Relaxed surfaces of EuRhIn2 (Cmcm)

Miller indices refer to the conventional cell with roughly a = 4.4 Å, b = 10.4 Å, c = 8.0 Å. A slab's termination, or an adsorbate's site, needn't be the most stable one. Unless it was free, the lattice is the bulk crystal's, which may come from another functional.

A (010) slab with C added as an adsorbate (CEu8In16Rh8, net moment 55.3 μB), relaxed in RPBE with the first 18 atoms held:
33
Lattice="-8.7436 0 0 -4.3718 -8.3134 0 0 0 24.7902" pbc="T T F"
Eu -8.744 -2.078 6.601
Eu -4.372 -2.078 6.601
In -10.929 -7.814 7.361
In -6.558 -7.814 7.361
In -10.929 -4.656 7.361
In -6.558 -4.656 7.361
Rh -8.744 -6.235 8.129
Rh -4.372 -6.235 8.129
Rh -6.558 -2.078 8.657
Rh -2.186 -2.078 8.657
In -8.744 -3.746 9.565
In -4.372 -3.746 9.565
In -8.744 -0.411 9.565
In -4.372 -0.411 9.565
Eu -10.929 -6.235 10.488
Eu -6.558 -6.235 10.488
Eu -6.558 -2.078 11.802
Eu -2.186 -2.078 11.802
In -8.744 -7.896 12.671
In -4.372 -7.927 12.726
In -8.744 -4.585 12.702
In -4.372 -4.635 12.769
Rh -10.893 -6.275 13.588
Rh -6.594 -6.275 13.588
Rh -8.744 -2.125 14.151
Rh -4.372 -1.97 14.329
In -6.66 -0.511 14.946
In -2.084 -0.511 14.946
In -6.715 -3.755 15.057
In -2.028 -3.755 15.057
C -4.372 -3.683 15.142
Eu -8.744 -6.453 15.674
Eu -4.372 -6.117 15.761

A (010) slab with C added as an adsorbate (CEu8In16Rh8, net moment 55.6 μB), relaxed in RPBE with the first 18 atoms held:
33
Lattice="-8.7436 0 0 -4.3718 -8.3134 0 0 0 24.7902" pbc="T T F"
Eu -8.744 -2.078 6.601
Eu -4.372 -2.078 6.601
In -10.929 -7.814 7.361
In -6.558 -7.814 7.361
In -10.929 -4.656 7.361
In -6.558 -4.656 7.361
Rh -8.744 -6.235 8.129
Rh -4.372 -6.235 8.129
Rh -6.558 -2.078 8.657
Rh -2.186 -2.078 8.657
In -8.744 -3.746 9.565
In -4.372 -3.746 9.565
In -8.744 -0.411 9.565
In -4.372 -0.411 9.565
Eu -10.929 -6.235 10.488
Eu -6.558 -6.235 10.488
Eu -6.558 -2.078 11.802
Eu -2.186 -2.078 11.802
In -8.663 -7.924 12.836
In -4.453 -7.924 12.836
In -8.825 -4.547 12.836
In -4.291 -4.547 12.836
Rh -10.929 -6.331 13.605
Rh -6.558 -6.139 13.605
C -2.186 -2.078 14.313
Rh -9.016 -2.078 14.353
Rh -4.1 -2.078 14.353
In -6.558 -3.598 14.915
In -6.558 -0.559 14.915
In -2.186 -3.947 15.616
In -2.186 -0.21 15.616
Eu -8.744 -6.235 15.765
Eu -4.372 -6.235 15.765

A (010) slab with CH3 added as an adsorbate (CEu8H3In16Rh8, net moment 41.1 μB), relaxed in RPBE with the first 18 atoms held:
36
Lattice="-8.7436 0 0 -4.3718 -8.3134 0 0 0 24.7902" pbc="T T F"
Eu -8.744 -2.078 6.601
Eu -4.372 -2.078 6.601
In -10.929 -7.814 7.361
In -6.558 -7.814 7.361
In -10.929 -4.656 7.361
In -6.558 -4.656 7.361
Rh -8.744 -6.235 8.129
Rh -4.372 -6.235 8.129
Rh -6.558 -2.078 8.657
Rh -2.186 -2.078 8.657
In -8.744 -3.746 9.565
In -4.372 -3.746 9.565
In -8.744 -0.411 9.565
In -4.372 -0.411 9.565
Eu -10.929 -6.235 10.488
Eu -6.558 -6.235 10.488
Eu -6.558 -2.078 11.802
Eu -2.186 -2.078 11.802
In -8.71 -7.875 12.768
In -4.406 -7.874 12.767
In -8.71 -4.595 12.768
In -4.406 -4.596 12.767
Rh -10.928 -6.235 13.587
Rh -6.558 -6.235 13.749
Rh -8.746 -2.077 14.164
Rh -4.375 -2.079 14.164
In -2.189 -3.598 14.848
In -6.561 -0.559 14.848
In -6.562 -3.7 14.954
In -2.19 -0.456 14.954
Eu -9 -6.235 15.886
Eu -4.113 -6.235 15.896
C -10.845 -6.235 17.818
H -10.284 -7.126 18.178
H -10.284 -5.344 18.178
H -11.748 -6.235 18.466

A (010) slab with CH3 added as an adsorbate (CEu8H3In16Rh8, net moment 55.1 μB), relaxed in RPBE with the first 18 atoms held:
36
Lattice="-8.7436 0 0 -4.3718 -8.3134 0 0 0 24.7902" pbc="T T F"
Eu -8.744 -2.078 6.601
Eu -4.372 -2.078 6.601
In -10.929 -7.814 7.361
In -6.558 -7.814 7.361
In -10.929 -4.656 7.361
In -6.558 -4.656 7.361
Rh -8.744 -6.235 8.129
Rh -4.372 -6.235 8.129
Rh -6.558 -2.078 8.657
Rh -2.186 -2.078 8.657
In -8.744 -3.746 9.565
In -4.372 -3.746 9.565
In -8.744 -0.411 9.565
In -4.372 -0.411 9.565
Eu -10.929 -6.235 10.488
Eu -6.558 -6.235 10.488
Eu -6.558 -2.078 11.802
Eu -2.186 -2.078 11.802
In -8.761 -7.899 12.734
In -4.354 -7.899 12.735
In -8.757 -4.571 12.731
In -4.359 -4.571 12.732
Rh -6.558 -6.254 13.498
Rh -10.929 -6.246 13.653
Rh -8.744 -2.084 14.142
Rh -4.37 -2.083 14.143
In -6.557 -3.674 14.915
In -2.186 -3.694 14.934
In -6.557 -0.513 14.938
In -2.185 -0.524 14.887
Eu -8.644 -6.303 15.702
Eu -4.472 -6.305 15.704
C -6.545 -7.902 17.178
H -6.561 -6.835 17.497
H -1.284 -0.05 17.641
H -3.04 -0.079 17.653

A (010) slab with CH3 added as an adsorbate (CEu8H3In16Rh8, net moment 41.1 μB), relaxed in RPBE with the first 18 atoms held:
36
Lattice="-8.7436 0 0 -4.3718 -8.3134 0 0 0 24.7902" pbc="T T F"
Eu -8.744 -2.078 6.601
Eu -4.372 -2.078 6.601
In -10.929 -7.814 7.361
In -6.558 -7.814 7.361
In -10.929 -4.656 7.361
In -6.558 -4.656 7.361
Rh -8.744 -6.235 8.129
Rh -4.372 -6.235 8.129
Rh -6.558 -2.078 8.657
Rh -2.186 -2.078 8.657
In -8.744 -3.746 9.565
In -4.372 -3.746 9.565
In -8.744 -0.411 9.565
In -4.372 -0.411 9.565
Eu -10.929 -6.235 10.488
Eu -6.558 -6.235 10.488
Eu -6.558 -2.078 11.802
Eu -2.186 -2.078 11.802
In -8.757 -7.902 12.735
In -4.354 -7.898 12.735
In -8.754 -4.572 12.727
In -4.358 -4.573 12.734
Rh -6.56 -6.256 13.501
Rh -10.923 -6.247 13.647
Rh -8.737 -2.088 14.136
Rh -4.364 -2.081 14.149
In -6.55 -3.675 14.914
In -2.185 -3.693 14.931
In -6.554 -0.513 14.938
In -2.175 -0.524 14.89
Eu -8.655 -6.291 15.693
Eu -4.473 -6.308 15.71
C -6.442 -7.931 17.178
H -6.55 -6.87 17.501
H -5.492 -8.303 17.601
H -2.862 -0.188 17.689
